Relaxed structures: In0.25Ga0.75As/Al0.1875Ga0.8125As0.9375Sb0.0625 on GaAs(001)

Each layer is strained to the substrate's lattice, and an alloy is one quasirandom cell.

A superlattice of the two layers (Al5As46Ga36In7Sb2), relaxed in r2SCAN:
96
Lattice="7.9917 0 0 0 7.9917 0 0 0 34.7272" pbc="T T T"
Ga 4.05 0.004 0.704
In 7.943 0.001 0.695
Ga 7.971 3.99 0.735
Ga 4.008 3.992 0.751
As 2.094 0.001 2.107
As 1.988 3.994 2.083
As 5.993 3.983 2.217
As 5.908 0.01 2.295
In 2.009 2.002 3.709
Ga 5.978 2.013 3.708
In 2.009 5.988 3.705
Ga 5.978 5.977 3.663
As 4.087 2.004 5.241
As 7.898 1.994 5.22
As 4.109 5.984 5.203
As 7.877 5.995 5.182
Ga 4.044 4.011 6.61
Ga 7.937 4.011 6.609
Ga 4.048 7.973 6.616
Ga 7.937 7.973 6.614
As 2.007 4.081 7.94
As 1.998 7.902 7.96
As 5.993 0 8.093
As 5.978 3.995 8.074
In 2.02 2.007 9.489
Ga 5.977 2.007 9.485
Ga 2.02 5.978 9.467
Ga 5.982 5.984 9.479
As 7.982 5.916 10.847
As 7.882 2.08 10.945
As 4.02 5.999 10.931
As 4.111 1.986 11.027
Ga 4.058 4.015 12.378
Ga 7.915 4.023 12.374
Ga 4.06 7.967 12.415
In 7.933 7.966 12.422
As 1.989 4.001 13.64
As 2.1 7.989 13.808
As 5.984 4.023 13.917
As 5.9 7.973 14.031
In 2.012 2.064 15.329
In 2.013 5.929 15.338
Ga 5.966 2.029 15.385
Ga 5.966 5.969 15.424
As 4.06 2.046 16.902
As 7.915 2.03 16.857
As 4.053 5.947 16.921
As 7.924 5.966 16.876
Al 0.073 0.008 18.208
Ga 3.943 0.005 18.24
Ga 7.957 3.992 18.329
Ga 4.023 3.991 18.372
As 1.993 0.001 19.704
As 1.984 3.996 19.73
Sb 6.006 0.004 19.769
As 6 3.997 19.804
Ga 1.994 1.998 21.148
Al 1.994 5.997 21.147
Ga 5.993 2.078 21.276
Ga 5.993 5.919 21.277
As 0.025 2.01 22.621
As 3.967 2.012 22.617
As 0.029 5.982 22.619
As 3.964 5.98 22.616
Ga 0.003 0.001 24.019
Ga 3.992 0.001 24.019
Ga 0.018 3.995 24.037
Ga 3.978 3.995 24.035
As 1.995 -0.001 25.436
As 5.996 0.001 25.431
As 1.999 4.001 25.439
As 5.993 3.995 25.434
Ga 1.996 2.013 26.826
Al 1.995 5.984 26.833
Ga 5.995 1.996 26.854
Ga 5.995 5.996 26.854
As 3.978 2.002 28.243
As 3.977 5.987 28.244
As 0.019 2.011 28.256
As 0.019 5.978 28.257
Al 0.112 0 29.63
Ga 3.913 0 29.64
Ga 0.009 3.993 29.704
Ga 3.988 3.994 29.664
Sb 6.001 0.002 31.134
As 2.024 4.003 31.112
As 5.971 3.997 31.082
As 2.004 7.988 31.159
Ga 2.024 2.026 32.557
Ga 5.973 2.112 32.598
Ga 5.972 5.883 32.601
Al 2.024 5.971 32.569
As 7.991 2.109 33.935
As 7.991 5.877 33.94
As 4.006 2.023 34.029
As 4.006 5.969 34.037
